Relaxed point defects in CaTiO3 (Pnma)

Each is one defect in a periodic cell, named by the atoms that it adds and removes. Nearby atoms may have rearranged, and its site needn't be the most stable one. Unless it was free, the lattice is the bulk crystal's, which may come from another functional.

O in place of one Ca atom (Ca15O49Ti16, charge +1, atomic moments summing to 0.9 μB), loosely relaxed in r2SCAN:
80
Lattice="0 0 10.7234 -5.4511 -7.6238 5.3617 5.4511 -7.6238 5.3617" pbc="T T T"
Ti 2.694 -3.799 2.699
Ca -0.26 -1.908 2.724
O 1.174 -3.492 3.813
O -1.557 -3.513 4.223
O -0.086 -5.717 4.919
Ti -0.022 -7.57 5.389
Ca 2.951 -5.766 5.356
Ca -2.535 -5.73 5.436
Ti -0.013 -3.871 5.393
Ti 0.004 -0.195 5.377
O 0.122 -1.923 5.847
O -3.819 -7.446 6.45
O 1.546 -7.299 6.516
O 1.673 -4.123 6.476
O 4.203 -7.435 6.83
O -1.151 -7.321 6.881
O -1.082 -4.119 6.908
O 2.762 -9.577 7.642
O -2.535 -9.558 7.692
Ca -0.231 -9.461 8.133
Ti -2.827 -7.568 8.063
Ti 2.714 -7.578 8.055
Ca 0.14 -5.748 8.062
Ti 2.631 -3.774 8.139
Ca -0.26 -1.938 8.168
O -2.716 -5.706 8.421
O 2.534 -5.729 8.495
O 1.115 -11.144 9.148
O -4.246 -8.027 9.217
O 1.178 -7.974 9.22
O 1.152 -3.495 9.186
O 3.924 -7.958 9.557
O -1.548 -7.898 9.588
O -1.549 -3.523 9.602
O -1.566 -11.252 9.694
O -0.034 -13.358 10.354
O -0.042 -5.724 10.371
Ca -2.891 -9.564 10.642
Ti 0.113 -11.47 10.657
Ca 2.511 -9.526 10.678
Ti -0.032 -7.654 10.735
Ti -0.005 -15.224 10.787
Ca -2.455 -5.738 10.756
Ca 2.837 -5.724 10.805
Ti -0.046 -3.808 10.756
O 0.073 -1.923 11.128
O 0.018 -9.59 11.158
O 1.694 -11.617 11.77
O -3.917 -7.256 11.812
O 1.555 -7.375 11.876
O 1.568 -4.082 11.878
O 4.297 -7.192 12.112
O -1.163 -7.326 12.279
O -1.168 -4.143 12.284
O -0.913 -12.001 12.676
O -2.574 -9.581 12.934
O 2.912 -9.513 12.976
Ca 0.224 -5.738 13.332
O -0.112 -13.031 13.384
Ti 2.634 -11.44 13.42
Ti -2.761 -7.617 13.419
Ti 2.716 -7.638 13.396
Ca -0.23 -9.459 13.473
O -2.841 -5.736 13.831
O 2.629 -5.723 13.768
O -4.276 -7.978 14.517
O 1.231 -10.968 14.584
O 1.205 -7.928 14.558
O -0.27 -13.131 14.667
O -1.546 -7.941 14.937
O 3.946 -7.888 14.883
O -1.601 -10.995 15.006
Ca 2.573 -9.458 16.035
Ti -0.03 -11.24 16.105
Ca -2.967 -9.476 16.113
O 0.14 -9.507 16.567
O 1.531 -11.839 17.172
O -1.132 -11.83 17.536
Ca 0.195 -13.369 18.724
Ti 2.721 -11.44 18.725

O in place of one Ca atom (Ca15O49Ti16, charge -1, atomic moments summing to 0.8 μB), loosely relaxed in r2SCAN:
80
Lattice="0 0 10.7234 -5.4511 -7.6238 5.3617 5.4511 -7.6238 5.3617" pbc="T T T"
Ca -0.255 -1.932 2.701
O 1.172 -3.5 3.81
O -1.554 -3.476 4.225
O -0.125 -5.723 4.901
Ti -0.036 -7.584 5.385
Ca -2.55 -5.715 5.438
Ca 2.967 -5.717 5.386
Ti -0.04 -3.85 5.365
Ti 0 -0.145 5.38
O 0.135 -1.934 5.842
O -3.823 -7.42 6.442
O 1.563 -7.278 6.484
O 1.563 -4.16 6.493
O 4.216 -7.416 6.815
O -1.148 -7.303 6.889
O -1.152 -4.134 6.892
O -2.567 -9.551 7.595
O 2.787 -9.545 7.625
Ti 2.744 -7.592 8.032
Ca 0.193 -5.717 8.005
Ti 2.728 -3.828 8.02
Ti -2.834 -7.598 8.063
Ca -0.242 -1.936 8.15
Ca -0.242 -9.496 8.158
O -2.738 -5.717 8.443
O 2.596 -5.72 8.471
O 1.157 -11.138 9.155
O -4.221 -8.107 9.228
O 1.167 -7.922 9.172
O 1.168 -3.511 9.173
O -1.531 -11.161 9.527
O 3.911 -7.98 9.572
O -1.562 -7.936 9.579
O -1.555 -3.498 9.579
O -0.059 -13.343 10.315
O -0.102 -5.717 10.311
Ca -2.889 -9.595 10.666
Ca 2.468 -9.541 10.658
Ti -0.018 -7.625 10.707
Ti -0.017 -3.806 10.716
Ti 0.003 -15.209 10.784
Ti 0.001 -11.473 10.793
Ca -2.473 -5.716 10.77
Ca 2.939 -5.716 10.777
O 0.087 -9.525 11.104
O 0.088 -1.911 11.107
O 1.623 -11.637 11.808
O -3.892 -7.255 11.829
O 1.573 -7.316 11.838
O 1.571 -4.121 11.843
O -1.236 -11.649 12.177
O 4.316 -7.232 12.172
O -1.148 -7.32 12.27
O -1.151 -4.115 12.268
O -2.66 -9.519 12.986
O 2.885 -9.507 12.952
Ca 0.23 -5.714 13.324
Ti 2.635 -11.462 13.42
Ca -0.248 -9.514 13.427
Ti -2.762 -7.62 13.402
Ti 2.707 -7.643 13.395
O -2.812 -5.72 13.835
O 2.633 -5.719 13.791
O -0.008 -13.333 14.052
O -4.295 -7.925 14.511
O 1.174 -7.941 14.525
O 1.244 -10.957 14.6
O -1.538 -11.074 14.939
O -1.557 -7.962 14.944
O 3.923 -7.899 14.888
O -0.022 -13.352 15.405
Ca -2.984 -9.515 16.021
Ca 2.562 -9.457 16.029
Ti -0.002 -11.281 16.078
O 0.134 -9.51 16.574
O 1.554 -11.807 17.2
O -1.139 -11.828 17.536
Ca 0.207 -13.343 18.739
Ti -2.729 -11.423 18.749
Ti 2.674 -11.429 18.751

O in place of one Ca atom (Ca15O49Ti16, charge -3, atomic moments summing to 0.9 μB), loosely relaxed in r2SCAN:
80
Lattice="0 0 10.7234 -5.4511 -7.6238 5.3617 5.4511 -7.6238 5.3617" pbc="T T T"
Ca -0.258 -1.904 2.733
O 1.1 -3.531 3.8
O -1.63 -3.468 4.231
O -0.215 -5.718 4.907
Ti -0.066 -7.62 5.371
Ti 5.436 -7.609 5.448
Ca -2.652 -5.716 5.382
Ca 2.983 -5.718 5.38
Ti -0.068 -3.818 5.367
O 0.066 -1.931 5.772
O -3.782 -7.614 6.291
O 1.546 -7.276 6.474
O 1.546 -4.16 6.473
O -1.198 -7.295 6.91
O 4.266 -7.347 6.88
O -1.197 -4.139 6.91
O 2.818 -9.513 7.596
O -2.654 -9.536 7.682
O -3.72 -5.717 7.661
Ti -2.748 -11.394 8.03
Ti 2.704 -7.585 8.027
Ti -2.856 -7.442 8.047
Ca 0.139 -5.716 8.042
Ti -2.852 -3.99 8.045
Ti 2.704 -3.846 8.021
Ti 2.632 -11.373 8.073
Ca -0.321 -9.496 8.083
Ca -0.32 -1.94 8.084
O 2.547 -5.718 8.476
O -2.202 -5.716 8.861
O 1.084 -11.093 9.092
O -4.27 -8.008 9.201
O 1.141 -7.947 9.151
O 1.142 -3.491 9.151
O -1.589 -11.176 9.6
O -1.563 -8.007 9.594
O 3.869 -7.932 9.576
O -1.563 -3.428 9.595
O 0.006 -13.342 10.313
O -0.059 -5.718 10.375
Ca -2.988 -9.553 10.63
Ca 2.464 -9.467 10.724
Ti -0.076 -7.643 10.71
Ti -0.073 -3.789 10.71
Ti -0.014 -11.448 10.809
Ca 2.919 -5.717 10.782
O 0.044 -9.507 11.141
Ca -2.465 -5.719 11.051
O 0.045 -1.929 11.141
O 1.67 -11.444 11.652
O -3.883 -7.366 11.826
O 1.589 -7.342 11.835
O 1.588 -4.096 11.836
O -1.184 -11.716 12.241
O -1.145 -7.32 12.303
O 4.292 -7.349 12.263
O -1.147 -4.117 12.301
O -2.634 -9.548 12.957
O 2.798 -9.523 13.043
Ca 0.263 -5.718 13.338
Ti -2.818 -7.682 13.439
Ti 2.702 -7.664 13.394
Ca -0.258 -9.529 13.455
O -2.884 -5.719 13.756
O 2.631 -5.718 13.799
O -4.366 -7.969 14.455
O 1.099 -7.905 14.522
O 1.184 -11.049 14.564
O -1.579 -11.128 14.934
O -1.632 -7.968 14.956
O 3.862 -7.885 14.962
O -0.11 -13.342 15.781
Ti -0.01 -15.218 16.035
Ti -0.011 -11.47 16.03
Ca 2.464 -9.503 15.995
Ca -2.987 -9.594 16.084
O 0.066 -9.505 16.495
O 1.569 -11.694 17.188
O -1.159 -11.709 17.624
Ca 0.159 -13.34 18.707

O in place of one Ti atom (Ca16O49Ti15, charge -2), loosely relaxed in r2SCAN:
80
Lattice="0 0 10.7234 -5.4511 -7.6238 5.3617 5.4511 -7.6238 5.3617" pbc="T T T"
Ca -0.31 -1.843 2.648
O 1.125 -3.454 3.785
O -1.58 -3.494 4.231
O -0.143 -5.707 4.946
Ca -2.465 -5.552 5.299
Ti 0.049 -3.807 5.343
Ca 3.145 -5.926 5.445
Ti -0.025 -0.041 5.361
O 0.135 -1.916 5.827
O -3.672 -7.212 6.233
O 1.61 -4.188 6.428
O 1.528 -7.303 6.495
O -1.187 -7.334 6.914
O -1.158 -4.101 6.915
O 4.168 -7.365 7.211
O 2.754 -9.574 7.638
O -2.658 -9.54 7.588
Ca 0.2 -5.705 7.941
Ca -0.231 -9.598 8.064
Ti -2.674 -7.63 8.121
Ti 2.665 -7.599 8.08
Ti 2.683 -3.811 8.054
Ca -0.32 -1.829 8.215
O -2.833 -5.736 8.485
O 2.503 -5.715 8.535
O -4.376 -7.919 9.06
O 1.135 -3.468 9.103
O 1.148 -11.18 9.186
O 1.066 -8.067 9.196
O -1.542 -11.193 9.603
O -1.632 -7.992 9.583
O -1.608 -3.502 9.601
O 3.803 -7.956 9.724
O -0.128 -5.758 10.22
O 0.37 -13.376 10.254
Ca -2.965 -9.573 10.654
Ca 2.459 -9.547 10.692
Ti 0.054 -7.545 10.733
Ti -0.025 -3.745 10.748
Ti -0.021 -11.357 10.786
Ca -2.454 -5.695 10.8
Ca 2.979 -5.736 10.789
O 0.393 -14.445 11.217
O 0.087 -9.574 11.195
O 0.102 -2.029 11.155
O -3.825 -7.326 11.717
O 1.57 -7.294 11.812
O 1.589 -11.727 11.887
O 1.58 -4.206 11.852
O -1.133 -11.93 12.233
O -1.105 -7.322 12.227
O 4.326 -7.325 12.31
O -1.159 -4.16 12.267
O -2.505 -9.612 12.889
O 2.772 -9.536 12.994
Ca 0.23 -13.398 13.403
Ti 2.725 -11.434 13.392
Ti -2.754 -7.661 13.362
Ca 0.216 -5.742 13.363
Ti 2.703 -3.829 13.354
Ca -0.231 -9.516 13.486
Ti 2.752 -7.609 13.478
O -2.78 -5.737 13.735
O 2.588 -5.701 13.864
O -4.223 -8.021 14.283
O 1.127 -11.145 14.541
O 1.079 -7.903 14.509
O -1.561 -7.965 14.92
O 3.733 -7.914 14.934
O -1.602 -11.124 14.959
O -0.135 -13.35 15.687
Ca -3.128 -9.375 15.963
Ti -0.013 -11.441 16.064
Ca 2.516 -9.498 16.059
Ti -0.033 -7.631 16.057
O 0.11 -9.537 16.492
O 1.553 -11.759 17.209
O -1.145 -11.768 17.664
Ca 0.293 -13.427 18.678
Ti 2.705 -11.425 18.756

O in place of one Ti atom (Ca16O49Ti15, charge -4), loosely relaxed in r2SCAN:
80
Lattice="0 0 10.7234 -5.4511 -7.6238 5.3617 5.4511 -7.6238 5.3617" pbc="T T T"
Ca -0.197 -1.804 2.563
Ti -2.698 -3.813 2.707
O 1.082 -3.444 3.804
O -1.604 -3.523 4.288
O -0.117 -5.729 4.972
Ca -2.521 -5.738 5.391
Ti 0.032 -3.815 5.353
Ti -0.017 -0.064 5.358
Ca 2.971 -5.939 5.494
O 0.112 -1.92 5.907
O 1.555 -7.387 6.519
O 1.598 -4.185 6.456
O -3.699 -7.369 6.571
O -1.139 -4.169 6.946
O -1.076 -7.347 6.983
O 4.226 -7.313 7.102
O -2.651 -9.566 7.575
O 2.869 -9.572 7.642
Ti -2.712 -7.637 8.018
Ca 0.249 -5.739 8.002
Ti -2.69 -3.827 8.015
Ca -0.26 -9.517 8.107
Ti 2.756 -7.636 8.066
Ti 2.711 -3.823 8.055
Ca -0.317 -1.81 8.319
O -2.851 -5.727 8.503
O 2.561 -5.724 8.52
O 1.156 -11.126 9.144
O 1.136 -3.507 9.107
O -4.344 -7.981 9.185
O 1.132 -8.016 9.192
O -1.624 -10.932 9.56
O -1.581 -7.97 9.646
O -1.61 -3.548 9.623
O 3.84 -7.989 9.695
O -0.59 -13.146 9.777
O -0.101 -5.773 10.266
O 0.501 -13.35 10.668
Ti -0.048 -11.479 10.677
Ca 2.435 -9.558 10.72
Ca -2.981 -9.498 10.677
Ti 0.013 -7.643 10.722
Ca 2.956 -5.756 10.805
Ca -2.421 -5.724 10.765
Ti 0.007 -3.807 10.757
O 0.051 -2.052 11.083
O 0.105 -9.582 11.151
O -3.814 -7.312 11.763
O 1.579 -7.328 11.832
O 1.636 -11.644 11.893
O 1.58 -4.187 11.851
O -1.155 -11.848 12.248
O -1.086 -7.34 12.287
O 4.321 -7.291 12.316
O -1.139 -4.181 12.299
O -2.529 -9.584 12.936
O 2.835 -9.535 13.003
Ca 0.292 -13.44 13.2
Ca -0.212 -9.546 13.41
Ti -2.739 -7.669 13.403
Ca 0.234 -5.759 13.365
Ti 2.753 -7.608 13.473
O -2.764 -5.726 13.791
O 2.524 -5.692 13.889
O -4.224 -7.956 14.336
O 1.123 -11.112 14.546
O 1.053 -7.934 14.516
O -1.611 -11.107 14.981
O -1.599 -7.951 15.005
O 3.665 -7.972 14.956
O -0.128 -13.356 15.656
Ti -0.001 -11.453 16.024
Ca -3.184 -9.335 16.027
Ca 2.517 -9.567 16.077
Ti -0.019 -7.676 16.086
O 0.113 -9.561 16.529
O 1.594 -11.769 17.195
O -1.146 -11.799 17.669
Ca 0.384 -13.399 18.532
Ti -2.692 -11.443 18.768

O in place of one Ti atom (Ca16O49Ti15, charge -6), loosely relaxed in r2SCAN:
80
Lattice="0 0 10.7234 -5.4511 -7.6238 5.3617 5.4511 -7.6238 5.3617" pbc="T T T"
Ca -0.327 -1.794 2.833
O 1.124 -3.486 3.783
O -1.563 -3.502 4.232
O -0.17 -5.711 4.978
Ca -2.537 -5.564 5.292
Ti -0.007 -7.628 5.365
Ca 3.704 -6.394 5.415
Ti 0.059 -3.826 5.369
O 0.128 -1.91 5.791
O 1.679 -7.346 6.397
O 1.554 -4.102 6.499
O -3.465 -6.99 6.645
O -1.156 -4.11 6.9
O -0.934 -7.413 7.04
O -2.687 -9.528 7.523
O 4.275 -7.219 7.493
O 2.862 -9.535 7.611
Ca 0.189 -5.672 7.994
Ti -2.724 -3.815 8.041
Ti 2.719 -3.823 8.04
Ca -0.257 -9.525 8.053
Ti -2.659 -7.646 8.061
Ti 2.664 -7.601 8.052
Ca -0.395 -1.88 8.138
O -2.715 -5.669 8.596
O 2.425 -5.669 8.553
O -4.321 -7.932 9.135
O 1.237 -10.932 9.155
O 1.098 -7.993 9.179
O 1.144 -3.374 9.174
O -1.587 -10.914 9.534
O -1.562 -3.485 9.571
O -1.573 -7.985 9.665
O 3.78 -7.976 9.792
O 0.033 -12.965 9.939
O -0.117 -5.765 10.24
Ca 2.42 -9.562 10.647
Ti -0.064 -11.408 10.697
Ca -2.988 -9.498 10.67
Ti 0.005 -7.627 10.734
Ti 5.441 -7.63 10.71
Ti 0.054 -3.838 10.743
O 0.032 -15.186 10.817
Ca 2.978 -5.759 10.768
Ca -2.415 -5.704 10.819
O 0.126 -9.491 11.216
O -0.038 -2.267 11.472
O -3.789 -7.297 11.662
O 1.582 -7.267 11.806
O 1.566 -11.765 11.873
O 1.588 -4.329 11.906
O -1.147 -11.886 12.258
O -1.093 -7.275 12.288
O 4.324 -7.319 12.298
O -1.221 -4.316 12.283
O -2.452 -9.583 12.892
O 2.726 -9.574 12.874
Ca 0.412 -13.402 13.266
Ti -2.697 -7.662 13.388
Ti 2.688 -7.607 13.41
Ca 0.264 -5.735 13.389
Ti 2.727 -3.814 13.396
Ca -0.209 -9.562 13.459
O -2.866 -5.717 13.792
O 2.69 -5.72 13.925
O -4.305 -8.014 14.006
O 0.977 -7.86 14.43
O 1.148 -11.138 14.53
O 3.572 -8.231 14.809
O -1.56 -11.156 14.934
O -1.678 -7.907 15.04
O -0.13 -13.347 15.641
Ti -0.062 -11.43 16.054
Ca 2.518 -9.652 16.099
Ca -3.7 -8.829 16.065
O 0.159 -9.547 16.46
O 1.565 -11.746 17.193
O -1.126 -11.768 17.651
Ca 0.322 -13.448 18.586
Ti 2.722 -11.43 18.752

O in place of one Ti atom (Ca16O49Ti15, charge -1, atomic moments summing to 0.9 μB), loosely relaxed in r2SCAN:
80
Lattice="0 0 10.7234 -5.4511 -7.6238 5.3617 5.4511 -7.6238 5.3617" pbc="T T T"
Ca -0.256 -1.844 2.654
O 1.139 -3.454 3.798
O -1.569 -3.508 4.248
O -0.099 -5.699 4.966
Ti 0.055 -3.787 5.345
Ca 3.073 -5.88 5.441
Ca -2.401 -5.591 5.36
Ti 0.006 -0.028 5.369
O -5.089 -7.128 5.452
O 0.14 -1.906 5.833
O -3.962 -7.085 6.237
O 1.619 -4.16 6.446
O 1.527 -7.321 6.51
O -1.245 -7.304 6.887
O -1.153 -4.105 6.923
O 4.219 -7.273 7.127
O -2.666 -9.524 7.574
O 2.801 -9.56 7.673
Ca 0.221 -5.718 7.944
Ti 2.723 -11.434 8.045
Ti -2.717 -3.806 8.028
Ca -0.193 -9.606 8.059
Ti 2.735 -7.587 8.075
Ti 2.691 -3.81 8.058
Ti -2.64 -7.66 8.171
Ca -0.313 -1.853 8.208
O -2.847 -5.761 8.444
O 2.529 -5.71 8.527
O -4.355 -7.915 9.086
O 1.136 -3.485 9.123
O 1.141 -11.198 9.208
O 1.084 -8.032 9.185
O -1.541 -11.191 9.608
O -1.612 -8.019 9.596
O -1.622 -3.52 9.599
O 3.837 -7.939 9.682
O -0.146 -5.757 10.218
O 0.057 -13.503 10.291
Ca -2.953 -9.589 10.703
Ca 2.489 -9.526 10.668
Ti 0.08 -7.523 10.735
Ti -0.008 -3.758 10.75
Ti -0.004 -11.323 10.807
Ca -2.471 -5.674 10.78
Ca 2.988 -5.732 10.791
O 0.091 -9.559 11.189
O 0.112 -2.039 11.157
O -3.822 -7.31 11.74
O 1.574 -7.293 11.806
O 1.575 -11.768 11.854
O 1.579 -4.203 11.856
O -1.116 -7.316 12.234
O -1.134 -11.864 12.26
O 4.324 -7.33 12.303
O -1.169 -4.171 12.279
O -2.512 -9.589 12.937
O 2.754 -9.552 12.975
Ca 0.24 -13.356 13.414
Ti -2.728 -7.634 13.382
Ca 0.227 -5.742 13.367
Ti 2.719 -3.83 13.364
Ca -0.229 -9.514 13.493
Ti 2.759 -7.611 13.471
O -2.817 -5.732 13.801
O 2.595 -5.702 13.849
O -4.229 -8.032 14.293
O 1.122 -11.159 14.533
O 1.071 -7.892 14.504
O 3.714 -7.953 14.925
O -1.577 -7.93 14.948
O -1.601 -11.125 14.981
O -0.118 -13.342 15.708
Ca -3.082 -9.43 15.957
Ti -0.008 -11.426 16.061
Ca 2.532 -9.514 16.091
Ti -0.004 -7.626 16.058
O 0.117 -9.529 16.488
O 1.561 -11.737 17.226
O -1.144 -11.75 17.666
Ca 0.285 -13.39 18.655

O in place of one Ti atom (Ca16O49Ti15, charge -3, atomic moments summing to 0.9 μB), loosely relaxed in r2SCAN:
80
Lattice="0 0 10.7234 -5.4511 -7.6238 5.3617 5.4511 -7.6238 5.3617" pbc="T T T"
Ca -0.205 -1.793 2.574
Ti -2.717 -3.82 2.713
O 1.099 -3.447 3.806
O -1.597 -3.523 4.277
O -0.107 -5.722 4.986
Ti 0.024 -3.801 5.347
Ca -2.493 -5.756 5.397
Ti -0.009 -0.059 5.352
Ca 2.931 -5.895 5.482
O 0.107 -1.917 5.892
O 1.551 -7.375 6.524
O 1.599 -4.16 6.463
O -3.711 -7.389 6.58
O -1.154 -4.156 6.936
O -1.087 -7.346 6.976
O 4.215 -7.309 7.088
O -2.624 -9.571 7.614
O 2.843 -9.575 7.667
Ti -2.698 -7.626 8.034
Ca 0.244 -5.721 7.965
Ti -2.694 -3.819 8.015
Ca -0.237 -9.538 8.092
Ti 2.758 -7.618 8.064
Ti 2.688 -3.803 8.069
Ca -0.318 -1.804 8.297
O -2.84 -5.726 8.501
O 2.553 -5.716 8.513
O 1.136 -3.49 9.112
O 1.133 -11.176 9.174
O -4.337 -7.98 9.19
O 1.127 -8.032 9.208
O -1.584 -11.042 9.597
O -1.57 -7.998 9.641
O -1.618 -3.543 9.612
O 3.845 -7.97 9.685
O -0.496 -13.332 9.845
O -0.115 -5.758 10.237
O 0.535 -13.502 10.689
Ca -2.984 -9.513 10.661
Ca 2.463 -9.542 10.696
Ti 0.018 -7.57 10.711
Ti -0.06 -11.345 10.758
Ca -2.453 -5.717 10.773
Ca 2.971 -5.747 10.789
Ti -0.014 -3.782 10.761
O 0.043 -2.042 11.094
O 0.103 -9.582 11.191
O -3.82 -7.312 11.763
O 1.573 -7.313 11.821
O 1.616 -11.695 11.853
O 1.578 -4.185 11.85
O -1.137 -11.867 12.241
O -1.087 -7.324 12.272
O 4.308 -7.301 12.304
O -1.146 -4.177 12.286
O -2.514 -9.582 12.922
O 2.794 -9.545 12.982
Ca 0.288 -13.456 13.235
Ti -2.747 -7.662 13.395
Ca 0.215 -5.751 13.383
Ca -0.223 -9.502 13.468
Ti 2.751 -7.605 13.463
O -2.768 -5.729 13.791
O 2.541 -5.694 13.873
O -4.221 -7.973 14.331
O 1.113 -11.125 14.527
O 1.062 -7.907 14.518
O 3.674 -7.976 14.937
O -1.606 -11.099 14.975
O -1.592 -7.948 14.996
O -0.12 -13.354 15.663
Ti -0.001 -11.448 16.019
Ca -3.181 -9.331 16.036
Ca 2.542 -9.546 16.09
Ti -0.01 -7.665 16.084
O 0.126 -9.554 16.51
O 1.589 -11.752 17.196
O -1.152 -11.79 17.661
Ca 0.367 -13.389 18.5
Ti -2.708 -11.45 18.729

O in place of one Ti atom (Ca16O49Ti15, charge -5, atomic moments summing to 0.9 μB), loosely relaxed in r2SCAN:
80
Lattice="0 0 10.7234 -5.4511 -7.6238 5.3617 5.4511 -7.6238 5.3617" pbc="T T T"
Ca -0.32 -1.827 2.814
O 1.135 -3.489 3.794
O -1.567 -3.505 4.233
O -0.164 -5.713 4.983
Ca -2.53 -5.56 5.301
Ca 3.59 -6.294 5.407
Ti 0.06 -3.82 5.38
O 0.126 -1.91 5.794
O 1.672 -7.348 6.409
O 1.558 -4.11 6.503
O -3.472 -7.038 6.611
O -1.156 -4.115 6.903
O -0.937 -7.417 7.036
O 4.264 -7.253 7.427
O -2.681 -9.524 7.546
O 2.836 -9.537 7.63
Ca 0.196 -5.676 8
Ti -2.725 -3.816 8.043
Ti 2.718 -3.819 8.044
Ca -0.253 -9.527 8.054
Ti -2.663 -7.629 8.063
Ti 2.67 -7.605 8.061
Ca -0.384 -1.873 8.15
O 2.446 -5.674 8.545
O -2.726 -5.678 8.585
O -4.324 -7.933 9.125
O 1.218 -10.973 9.16
O 1.097 -7.99 9.183
O 1.145 -3.389 9.185
O -1.57 -10.96 9.54
O -1.565 -3.496 9.573
O -1.568 -7.983 9.658
O 3.791 -7.971 9.776
O 0.082 -13.056 10.038
O -0.109 -5.751 10.254
Ca 2.424 -9.559 10.646
Ti -0.047 -11.427 10.692
Ca -2.978 -9.509 10.669
Ti 0.005 -7.624 10.732
Ti 5.442 -7.63 10.711
O 0.016 -15.182 10.78
Ca -2.418 -5.7 10.818
Ca 2.971 -5.744 10.769
Ti 0.038 -3.813 10.758
O 0.119 -9.503 11.204
O -0.071 -2.17 11.386
O -3.793 -7.298 11.673
O 1.577 -7.266 11.804
O 1.568 -11.752 11.878
O 1.574 -4.283 11.906
O -1.149 -11.872 12.253
O -1.091 -7.275 12.28
O 4.328 -7.32 12.307
O -1.204 -4.268 12.284
O -2.46 -9.581 12.895
O 2.734 -9.568 12.881
Ca 0.394 -13.408 13.256
Ti -2.699 -7.657 13.371
Ti 2.687 -7.623 13.402
Ca 0.26 -5.731 13.39
Ca -0.208 -9.56 13.456
O -2.843 -5.717 13.782
O 2.686 -5.721 13.901
O -4.285 -8.006 14.05
O 0.975 -7.853 14.429
O 1.153 -11.134 14.536
O 3.553 -8.188 14.836
O -1.56 -11.149 14.932
O -1.67 -7.906 15.026
O -0.124 -13.349 15.638
Ti -0.06 -11.437 16.05
Ca 2.514 -9.656 16.1
Ca -3.595 -8.92 16.053
Ti -0.009 -7.629 16.086
O 0.153 -9.545 16.457
O 1.567 -11.744 17.198
O -1.134 -11.768 17.645
Ca 0.312 -13.429 18.623
Ti -2.722 -11.436 18.759
Ti 2.718 -11.433 18.757

O in place of one Ti atom (Ca16O49Ti15, charge +1, atomic moments summing to 0.8 μB), loosely relaxed in r2SCAN:
80
Lattice="0 0 10.7234 -5.4511 -7.6238 5.3617 5.4511 -7.6238 5.3617" pbc="T T T"
Ca -0.166 -1.884 2.65
Ti -2.717 -3.801 2.684
O 1.143 -3.486 3.813
O -1.561 -3.505 4.231
O -0.1 -5.708 5.008
Ca 2.985 -5.758 5.388
Ca -2.453 -5.628 5.388
Ti 0.022 -3.783 5.36
Ti -0.017 -0.032 5.372
O 0.083 -1.907 5.829
O -4.014 -7.183 6.256
O 1.598 -7.345 6.468
O 1.608 -4.118 6.463
O 4.648 -7.136 6.779
O -1.249 -7.312 6.888
O -1.17 -4.091 6.914
O -2.703 -9.526 7.593
O 2.924 -9.51 7.582
Ca 0.209 -5.673 7.918
Ti -2.719 -3.81 8.046
Ca -0.279 -9.649 8.077
Ti 2.575 -7.693 8.113
Ti 2.703 -3.816 8.056
Ti -2.648 -7.657 8.19
Ca -0.34 -1.898 8.226
O -2.845 -5.762 8.447
O 2.691 -5.783 8.377
O 1.118 -8.04 9.108
O 1.151 -3.572 9.118
O 1.174 -11.174 9.199
O -4.311 -7.921 9.161
O 3.894 -7.924 9.521
O -1.543 -11.205 9.609
O -1.593 -8.036 9.607
O -1.61 -3.552 9.594
O -0.135 -5.788 10.197
O -0.055 -13.468 10.318
Ca -2.975 -9.603 10.719
Ca 2.564 -9.526 10.724
Ti 0.009 -11.321 10.805
Ti 0.061 -7.535 10.758
Ca -2.513 -5.655 10.772
Ca 2.986 -5.705 10.755
Ti -0.012 -3.783 10.763
O 0.114 -14.782 11.076
O 0.122 -2.048 11.105
O 0.122 -9.532 11.156
O 1.588 -7.312 11.745
O -3.848 -7.357 11.839
O 1.559 -11.771 11.866
O 1.578 -4.201 11.851
O 4.273 -7.355 12.25
O -1.094 -7.286 12.246
O -1.118 -11.736 12.285
O -1.162 -4.197 12.271
O 2.726 -9.561 13.005
O -2.559 -9.541 13.004
Ti -2.61 -7.592 13.368
Ca 0.238 -5.695 13.419
Ti 2.698 -3.835 13.373
Ca 0.254 -13.214 13.516
Ca -0.2 -9.572 13.49
Ti 2.733 -7.621 13.475
O -2.792 -5.723 13.797
O 2.585 -5.711 13.817
O -4.306 -7.943 14.256
O 1.029 -7.881 14.484
O 1.128 -11.176 14.562
O 3.704 -7.947 14.909
O -1.592 -11.17 14.985
O -1.616 -7.916 14.963
O -0.08 -13.35 15.771
Ca -3.058 -9.488 15.986
Ca 2.509 -9.535 16.033
Ti -0.01 -11.419 16.121
Ti -0.009 -7.625 16.073
O 0.091 -9.522 16.498
O 1.572 -11.707 17.247
O -1.142 -11.738 17.681
Ca 0.24 -13.415 18.692
